Relaxed crystal structures

V3Au (Pm-3n), relaxed in r2SCAN:
{"group": "Pm-3n", "cell": {"a": 4.884}, "sites": [["Au", "2a", 0, 0, 0], ["V", "6c", 0.25, 0, 0.5]]}
